Relaxed structures from a DFT study of C2H2 adsorbed on Co/Si-terminated CoSi(100)

They can include metastable forms and reference structures, such as a clean host or a free molecule. Learned potentials proposed many of the starting structures, and made any amorphous part.

A slab (C2Co48H2Si48), relaxed in rev-vdW-DF2 with the first 48 atoms held:
100
Lattice="12.4992 0 0 -3.1248 9.3744 0 0 0 22.5" pbc="T T F"
Co 0 2.219 6
Co 6.25 2.219 6
Co 3.125 5.344 6
Co 9.374 5.344 6
Co 0 8.469 6
Co 6.25 8.469 6
Si 0.983 0 6.055
Si 7.232 0 6.055
Si 4.107 3.125 6.055
Si 10.357 3.125 6.055
Si 0.983 6.25 6.055
Si 7.232 6.25 6.055
Si 4.687 0.58 6.874
Si 10.937 0.58 6.874
Co 2.468 1.562 6.929
Co 8.718 1.562 6.929
Si 1.562 3.704 6.874
Si 7.812 3.704 6.874
Co -0.657 4.687 6.929
Co 5.593 4.687 6.929
Si -1.562 6.829 6.874
Si 4.687 6.829 6.874
Co 2.468 7.812 6.929
Co 8.718 7.812 6.929
Co 4.687 2.468 8.21
Co 10.937 2.468 8.21
Co 1.562 5.593 8.21
Co 7.812 5.593 8.21
Co -1.562 8.718 8.21
Co 4.687 8.718 8.21
Si 0.58 1.562 8.264
Si 6.829 1.562 8.264
Si 3.704 4.687 8.264
Si 9.954 4.687 8.264
Si 0.58 7.812 8.264
Si 6.829 7.812 8.264
Co 5.344 0 9.139
Co 11.594 0 9.139
Si 3.125 0.983 9.084
Si 9.374 0.983 9.084
Co 2.219 3.125 9.139
Co 8.469 3.125 9.139
Si 0 4.107 9.084
Si 6.25 4.107 9.084
Co -0.906 6.25 9.139
Co 5.344 6.25 9.139
Si 3.125 7.232 9.084
Si 9.374 7.232 9.084
Co 0.009 2.216 10.42
Co 6.242 2.215 10.441
Co 3.139 5.34 10.42
Co 9.382 5.338 10.421
Co 0.022 8.476 10.43
Co 6.269 8.471 10.422
Si 0.988 0.009 10.492
Si 7.234 0.003 10.494
Si 4.097 3.107 10.53
Si 10.356 3.122 10.491
Si 0.986 6.251 10.473
Si 7.233 6.251 10.491
Si 4.701 0.586 11.316
Si 10.95 0.575 11.301
Co 8.734 1.537 11.31
Si 1.559 3.696 11.297
Si 7.814 3.693 11.301
Co -0.646 4.662 11.302
Co 5.601 4.654 11.322
Si -1.557 6.809 11.297
Si 4.706 6.831 11.287
Co 2.497 7.78 11.296
Co 8.737 7.791 11.305
Co 2.493 1.539 11.379
Co 10.989 2.497 12.607
Co 1.599 5.632 12.582
Co 7.87 5.621 12.602
Co -1.529 8.705 12.59
Co 4.758 8.74 12.608
Co 4.728 2.492 12.744
Si 6.868 1.542 12.85
Si 0.616 1.576 12.833
Si 9.987 4.671 12.835
Si 3.717 4.758 12.811
Si 0.616 7.76 12.818
Si 6.884 7.806 12.852
Co 8.47 3.076 13.401
Co -0.918 6.188 13.42
Co 5.354 6.211 13.39
Co 2.25 9.285 13.376
Co 8.481 9.336 13.399
Si 3.198 0.719 13.52
Si 9.486 0.952 13.472
Co 2.219 3.183 13.452
Si 0.095 4.085 13.475
Si 6.374 4.09 13.469
Si 3.247 7.195 13.463
Si 9.462 7.198 13.469
C 3.882 2.893 14.535
C 2.95 1.905 14.92
H 4.277 3.631 15.249
H 2.47 1.829 15.901

A slab (C2Co48H2Si48), relaxed in rev-vdW-DF2 with the first 48 atoms held:
100
Lattice="12.4992 0 0 -3.1248 9.3744 0 0 0 22.5" pbc="T T F"
Co 0 2.219 6
Co 6.25 2.219 6
Co 3.125 5.344 6
Co 9.374 5.344 6
Co 0 8.469 6
Co 6.25 8.469 6
Si 0.983 0 6.055
Si 7.232 0 6.055
Si 4.107 3.125 6.055
Si 10.357 3.125 6.055
Si 0.983 6.25 6.055
Si 7.232 6.25 6.055
Si 4.687 0.58 6.874
Si 10.937 0.58 6.874
Co 2.468 1.562 6.929
Co 8.718 1.562 6.929
Si 1.562 3.704 6.874
Si 7.812 3.704 6.874
Co -0.657 4.687 6.929
Co 5.593 4.687 6.929
Si -1.562 6.829 6.874
Si 4.687 6.829 6.874
Co 2.468 7.812 6.929
Co 8.718 7.812 6.929
Co 4.687 2.468 8.21
Co 10.937 2.468 8.21
Co 1.562 5.593 8.21
Co 7.812 5.593 8.21
Co -1.562 8.718 8.21
Co 4.687 8.718 8.21
Si 0.58 1.562 8.264
Si 6.829 1.562 8.264
Si 3.704 4.687 8.264
Si 9.954 4.687 8.264
Si 0.58 7.812 8.264
Si 6.829 7.812 8.264
Co 5.344 0 9.139
Co 11.594 0 9.139
Si 3.125 0.983 9.084
Si 9.374 0.983 9.084
Co 2.219 3.125 9.139
Co 8.469 3.125 9.139
Si 0 4.107 9.084
Si 6.25 4.107 9.084
Co -0.906 6.25 9.139
Co 5.344 6.25 9.139
Si 3.125 7.232 9.084
Si 9.374 7.232 9.084
Co 0.012 2.215 10.419
Co 6.272 2.229 10.421
Co 3.135 5.338 10.421
Co 9.387 5.334 10.422
Co 0.015 8.468 10.422
Co 6.271 8.491 10.425
Si 0.987 0.004 10.491
Si 7.237 0.024 10.504
Si 4.113 3.122 10.492
Si 10.347 3.114 10.508
Si 0.985 6.247 10.489
Si 7.236 6.249 10.474
Si 4.703 0.572 11.309
Si 10.953 0.575 11.297
Co 2.498 1.542 11.31
Si 1.568 3.695 11.297
Si 7.815 3.69 11.334
Co -0.64 4.658 11.307
Co 5.596 4.683 11.29
Si -1.552 6.815 11.294
Si 4.686 6.831 11.287
Co 2.482 7.793 11.303
Co 8.736 7.776 11.294
Co 8.694 1.55 11.441
Co 4.749 2.489 12.618
Co 10.979 2.48 12.611
Co 1.605 5.609 12.607
Co 7.85 5.629 12.586
Co -1.509 8.733 12.597
Co 4.735 8.714 12.59
Si 0.619 1.555 12.838
Si 3.735 4.68 12.837
Si 9.981 4.672 12.817
Si 0.6 7.775 12.818
Si 6.867 7.804 12.849
Si 6.83 1.518 13.037
Co 2.219 3.08 13.399
Co -0.915 6.186 13.405
Co 5.323 6.23 13.404
Si 9.48 7.174 13.449
Co 2.168 9.284 13.426
Co 8.531 9.3 13.37
Si 3.211 0.958 13.477
Si 0.099 4.06 13.467
Si 6.284 4.146 13.45
Si 3.21 7.193 13.463
Si 9.58 0.854 13.568
Co 8.438 3.203 13.56
C 7.421 1.957 14.819
C 8.77 1.682 15.021
H 6.726 2.309 15.59
H 9.305 1.908 15.952

A slab (C2Co48H2Si48), relaxed in rev-vdW-DF2 with the first 48 atoms held:
100
Lattice="12.4992 0 0 -3.1248 9.3744 0 0 0 22.5" pbc="T T F"
Co 0 2.219 6
Co 6.25 2.219 6
Co 3.125 5.344 6
Co 9.374 5.344 6
Co 0 8.469 6
Co 6.25 8.469 6
Si 0.983 0 6.055
Si 7.232 0 6.055
Si 4.107 3.125 6.055
Si 10.357 3.125 6.055
Si 0.983 6.25 6.055
Si 7.232 6.25 6.055
Si 4.687 0.58 6.874
Si 10.937 0.58 6.874
Co 2.468 1.562 6.929
Co 8.718 1.562 6.929
Si 1.562 3.704 6.874
Si 7.812 3.704 6.874
Co -0.657 4.687 6.929
Co 5.593 4.687 6.929
Si -1.562 6.829 6.874
Si 4.687 6.829 6.874
Co 2.468 7.812 6.929
Co 8.718 7.812 6.929
Co 4.687 2.468 8.21
Co 10.937 2.468 8.21
Co 1.562 5.593 8.21
Co 7.812 5.593 8.21
Co -1.562 8.718 8.21
Co 4.687 8.718 8.21
Si 0.58 1.562 8.264
Si 6.829 1.562 8.264
Si 3.704 4.687 8.264
Si 9.954 4.687 8.264
Si 0.58 7.812 8.264
Si 6.829 7.812 8.264
Co 5.344 0 9.139
Co 11.594 0 9.139
Si 3.125 0.983 9.084
Si 9.374 0.983 9.084
Co 2.219 3.125 9.139
Co 8.469 3.125 9.139
Si 0 4.107 9.084
Si 6.25 4.107 9.084
Co -0.906 6.25 9.139
Co 5.344 6.25 9.139
Si 3.125 7.232 9.084
Si 9.374 7.232 9.084
Co 0.019 2.217 10.42
Co 6.27 2.236 10.4
Co 3.141 5.337 10.426
Co 9.383 5.339 10.422
Co 0.012 8.467 10.424
Co 6.26 8.474 10.422
Si 0.987 0.002 10.491
Si 7.23 0.021 10.501
Si 4.117 3.122 10.503
Si 10.351 3.124 10.488
Si 0.985 6.246 10.487
Si 7.234 6.239 10.487
Si 4.708 0.574 11.309
Si 10.948 0.573 11.289
Co 2.498 1.541 11.309
Co 8.705 1.55 11.343
Si 1.575 3.696 11.299
Co -0.641 4.658 11.306
Co 5.603 4.67 11.327
Si -1.561 6.818 11.297
Si 4.683 6.84 11.284
Co 2.481 7.796 11.297
Co 8.734 7.785 11.3
Si 7.798 3.662 11.382
Co 4.778 2.471 12.614
Co 11.003 2.487 12.588
Co 1.602 5.61 12.605
Co 7.843 5.611 12.592
Co -1.523 8.737 12.606
Co 4.739 8.762 12.616
Si 0.624 1.553 12.84
Si 9.977 4.677 12.803
Si 0.585 7.771 12.806
Si 6.874 7.798 12.842
Si 3.737 4.682 12.857
Si 6.86 1.466 13.158
Si 9.525 0.928 13.446
Co 2.229 3.079 13.4
Co -0.923 6.185 13.406
Co 5.307 6.272 13.387
Co 2.151 9.269 13.43
Co 8.487 9.323 13.388
Si 3.21 0.958 13.469
Co 8.557 3.084 13.525
Si 0.106 4.064 13.467
Si 3.203 7.201 13.451
Si 9.459 7.186 13.463
Si 6.225 4.197 13.596
C 7.425 2.077 14.887
C 7.18 3.449 15.026
H 7.836 1.434 15.674
H 7.464 4.039 15.905

A slab (C2Co48H2Si48), relaxed in rev-vdW-DF2 with the first 48 atoms held:
100
Lattice="12.4992 0 0 -3.1248 9.3744 0 0 0 22.5" pbc="T T F"
Co 0 2.219 6
Co 6.25 2.219 6
Co 3.125 5.344 6
Co 9.374 5.344 6
Co 0 8.469 6
Co 6.25 8.469 6
Si 0.983 0 6.055
Si 7.232 0 6.055
Si 4.107 3.125 6.055
Si 10.357 3.125 6.055
Si 0.983 6.25 6.055
Si 7.232 6.25 6.055
Si 4.687 0.58 6.874
Si 10.937 0.58 6.874
Co 2.468 1.562 6.929
Co 8.718 1.562 6.929
Si 1.562 3.704 6.874
Si 7.812 3.704 6.874
Co -0.657 4.687 6.929
Co 5.593 4.687 6.929
Si -1.562 6.829 6.874
Si 4.687 6.829 6.874
Co 2.468 7.812 6.929
Co 8.718 7.812 6.929
Co 4.687 2.468 8.21
Co 10.937 2.468 8.21
Co 1.562 5.593 8.21
Co 7.812 5.593 8.21
Co -1.562 8.718 8.21
Co 4.687 8.718 8.21
Si 0.58 1.562 8.264
Si 6.829 1.562 8.264
Si 3.704 4.687 8.264
Si 9.954 4.687 8.264
Si 0.58 7.812 8.264
Si 6.829 7.812 8.264
Co 5.344 0 9.139
Co 11.594 0 9.139
Si 3.125 0.983 9.084
Si 9.374 0.983 9.084
Co 2.219 3.125 9.139
Co 8.469 3.125 9.139
Si 0 4.107 9.084
Si 6.25 4.107 9.084
Co -0.906 6.25 9.139
Co 5.344 6.25 9.139
Si 3.125 7.232 9.084
Si 9.374 7.232 9.084
Co 0.011 2.218 10.421
Co 6.264 2.221 10.428
Co 3.137 5.339 10.426
Co 9.382 5.346 10.44
Co 0.011 8.46 10.419
Co 6.258 8.467 10.42
Si 7.231 0.009 10.484
Si 4.105 3.123 10.493
Si 10.359 3.132 10.495
Si 0.984 6.244 10.496
Si 7.239 6.248 10.509
Si -2.146 9.369 10.495
Si 4.688 0.559 11.299
Si 10.947 0.596 11.289
Co 2.481 1.531 11.309
Co 8.737 1.552 11.299
Si 1.572 3.693 11.299
Si 7.825 3.704 11.306
Co -0.638 4.66 11.317
Co 5.607 4.667 11.318
Si -1.546 6.823 11.293
Si 4.689 6.817 11.298
Co 2.491 7.78 11.312
Co 8.727 7.801 11.358
Co 4.722 2.466 12.6
Co 10.981 2.478 12.617
Co 1.624 5.61 12.617
Co -1.514 8.739 12.609
Co 4.714 8.745 12.6
Co 7.851 5.62 12.683
Si 0.61 1.539 12.842
Si 6.866 1.527 12.836
Si 0.611 7.799 12.833
Si 6.815 7.92 12.75
Si 3.76 4.681 12.865
Si 9.987 4.674 12.87
Co 2.221 3.076 13.392
Co 8.447 3.083 13.424
Si 6.323 3.969 13.44
Co -0.882 6.193 13.402
Co 5.433 6.218 13.411
Co 2.212 9.311 13.402
Si 3.215 0.936 13.474
Si 9.422 0.989 13.494
Si 0.105 4.058 13.465
Si 3.233 7.19 13.473
Si 9.566 7.196 13.536
Co 8.404 9.348 13.485
C 7.241 6.634 14.335
C 8.127 7.731 14.694
H 6.756 6.118 15.191
H 8.155 8.066 15.742

A slab (C2Co48H2Si48), relaxed in rev-vdW-DF2 with the first 48 atoms held:
100
Lattice="12.4992 0 0 -3.1248 9.3744 0 0 0 22.5" pbc="T T F"
Co 0 2.219 6
Co 6.25 2.219 6
Co 3.125 5.344 6
Co 9.374 5.344 6
Co 0 8.469 6
Co 6.25 8.469 6
Si 0.983 0 6.055
Si 7.232 0 6.055
Si 4.107 3.125 6.055
Si 10.357 3.125 6.055
Si 0.983 6.25 6.055
Si 7.232 6.25 6.055
Si 4.687 0.58 6.874
Si 10.937 0.58 6.874
Co 2.468 1.562 6.929
Co 8.718 1.562 6.929
Si 1.562 3.704 6.874
Si 7.812 3.704 6.874
Co -0.657 4.687 6.929
Co 5.593 4.687 6.929
Si -1.562 6.829 6.874
Si 4.687 6.829 6.874
Co 2.468 7.812 6.929
Co 8.718 7.812 6.929
Co 4.687 2.468 8.21
Co 10.937 2.468 8.21
Co 1.562 5.593 8.21
Co 7.812 5.593 8.21
Co -1.562 8.718 8.21
Co 4.687 8.718 8.21
Si 0.58 1.562 8.264
Si 6.829 1.562 8.264
Si 3.704 4.687 8.264
Si 9.954 4.687 8.264
Si 0.58 7.812 8.264
Si 6.829 7.812 8.264
Co 5.344 0 9.139
Co 11.594 0 9.139
Si 3.125 0.983 9.084
Si 9.374 0.983 9.084
Co 2.219 3.125 9.139
Co 8.469 3.125 9.139
Si 0 4.107 9.084
Si 6.25 4.107 9.084
Co -0.906 6.25 9.139
Co 5.344 6.25 9.139
Si 3.125 7.232 9.084
Si 9.374 7.232 9.084
Co 0.014 2.227 10.415
Co 6.263 2.212 10.421
Co 3.125 5.338 10.434
Co 9.393 5.34 10.433
Co 0.01 8.468 10.43
Co 6.257 8.466 10.418
Si 0.985 0.008 10.495
Si 7.229 -0.001 10.49
Si 4.107 3.124 10.485
Si 10.359 3.133 10.493
Si 0.98 6.234 10.523
Si 7.236 6.252 10.483
Si 4.693 0.559 11.305
Si 10.937 0.569 11.292
Co 8.733 1.541 11.305
Co 2.479 1.552 11.331
Si 1.564 3.698 11.331
Si 7.814 3.692 11.303
Co -0.619 4.666 11.346
Co 5.622 4.661 11.29
Si -1.562 6.838 11.291
Si 4.693 6.823 11.294
Co 2.48 7.77 11.325
Co 8.727 7.797 11.296
Co 4.74 2.477 12.591
Co 10.96 2.473 12.598
Co 7.839 5.622 12.599
Co 4.736 8.744 12.601
Co -1.514 8.754 12.614
Si 6.86 1.546 12.837
Si 0.61 1.551 12.832
Si 3.799 4.657 12.814
Si 9.937 4.695 12.831
Co 1.635 5.538 12.76
Si 6.861 7.808 12.841
Si 0.615 7.787 12.867
Co 2.292 3.057 13.447
Co 8.449 3.073 13.412
Co -0.969 6.25 13.382
Co 5.345 6.203 13.396
Co 2.222 9.316 13.405
Co 8.455 9.337 13.403
Si 3.232 0.939 13.496
Si 9.459 0.944 13.466
Si 6.338 4.078 13.48
Si 3.242 7.196 13.474
Si 9.442 7.226 13.457
Si -0.21 4.075 13.582
C 2.027 4.674 14.567
C 1.021 3.745 14.918
H 2.777 5.029 15.288
H 0.937 3.215 15.873
